Relaxed surfaces of W2Re10C7 (P-6m2)

Miller indices refer to the conventional cell with roughly a = 2.9 Å, c = 60.6 Å. A slab's termination, or an adsorbate's site, needn't be the most stable one. Unless it was free, the lattice is the bulk crystal's, which may come from another functional.

A (0001) slab (28 C, 40 Re and 8 W atoms), relaxed in r2SCAN:
76
Lattice="2.8587 0 0 0 4.9514 0 0 0 75.3347" pbc="T T F"
C 1.429 4.228 7.732
Re 0 3.269 8.726
Re 1.429 0.874 8.813
Re 0 1.627 10.908
Re 1.429 4.146 10.888
C 1.429 0.819 12.296
C 0 3.296 12.276
Re 0 1.643 13.688
Re 1.429 4.12 13.676
Re 1.429 0.818 15.81
Re 0 3.295 15.81
C 0 1.646 17.205
C 1.429 4.12 17.195
Re 1.429 0.821 18.597
Re 0 3.295 18.596
Re 0 1.647 20.721
Re 1.429 4.121 20.721
C 1.429 0.822 22.118
C 0 3.297 22.116
Re 0 1.647 23.506
Re 1.429 4.123 23.506
Re 1.429 0.822 25.638
Re 0 3.298 25.637
C 0 1.648 27.027
C 1.429 4.124 27.029
Re 1.429 0.823 28.426
Re 0 3.299 28.425
Re 0 1.649 30.565
Re 1.429 4.124 30.565
C 1.429 0.823 31.926
C 0 3.299 31.926
W 0 1.649 33.385
W 1.429 4.124 33.385
C 1.429 0.824 34.803
C 0 3.299 34.803
W 0 1.649 36.241
W 1.429 4.124 36.241
C 1.429 0.824 37.667
C 0 3.299 37.667
W 0 1.649 39.094
W 1.429 4.124 39.094
C 1.429 0.824 40.532
C 0 3.299 40.532
W 0 1.649 41.95
W 1.429 4.124 41.95
C 1.429 0.824 43.408
C 0 3.299 43.409
Re 0 1.649 44.77
Re 1.429 4.124 44.77
Re 1.429 0.823 46.91
Re 0 3.298 46.909
C 0 1.649 48.306
C 1.429 4.124 48.307
Re 1.429 0.822 49.698
Re 0 3.298 49.697
Re 0 1.647 51.828
Re 1.429 4.123 51.829
C 1.429 0.821 53.218
C 0 3.297 53.217
Re 0 1.645 54.614
Re 1.429 4.123 54.613
Re 1.429 0.82 56.739
Re 0 3.297 56.738
C 0 1.644 58.14
C 1.429 4.121 58.13
Re 1.429 0.819 59.524
Re 0 3.294 59.524
Re 1.429 4.119 61.647
Re 0 1.644 61.658
C 0 3.295 63.039
C 1.429 0.82 63.058
Re 0 1.67 64.447
Re 1.429 4.102 64.427
Re 0 3.35 66.522
Re 1.429 0.794 66.608
C 0 1.752 67.603

A (0001) slab (14 C, 20 Re and 4 W atoms), relaxed in r2SCAN with the first 32 atoms held:
38
Lattice="2.8587 0 0 -1.4294 2.4757 0 0 0 73.1942" pbc="T T F"
Re 0 1.65 12.292
C 1.429 0.825 13.679
Re 0 1.65 15.077
Re 1.429 0.825 17.201
C 0 1.65 18.597
Re 1.429 0.825 19.987
Re 0 1.65 22.117
C 1.429 0.825 23.509
Re 0 1.65 24.904
Re 1.429 0.825 27.031
C 0 1.65 28.424
Re 1.429 0.825 29.816
Re 0 1.65 31.944
C 1.429 0.825 33.339
Re 0 1.65 34.73
Re 1.429 0.825 36.861
C 0 1.65 38.25
Re 1.429 0.825 39.647
Re 0 1.65 41.771
C 1.429 0.825 43.169
Re 0 1.65 44.556
Re 1.429 0.825 46.689
C 0 1.65 48.08
Re 1.429 0.825 49.477
Re 0 1.65 51.618
C 1.429 0.825 52.979
W 0 1.65 54.438
C 1.429 0.825 55.856
W 0 1.65 57.294
C 1.429 0.825 58.721
W 0 1.65 60.148
C 1.429 0.825 61.586
Re 1.429 0.825 7.431
C 0 1.65 8.722
Re 1.429 0.825 10.188
W 0 1.65 62.999
C 1.429 0.825 64.496
Re 0 1.65 65.781
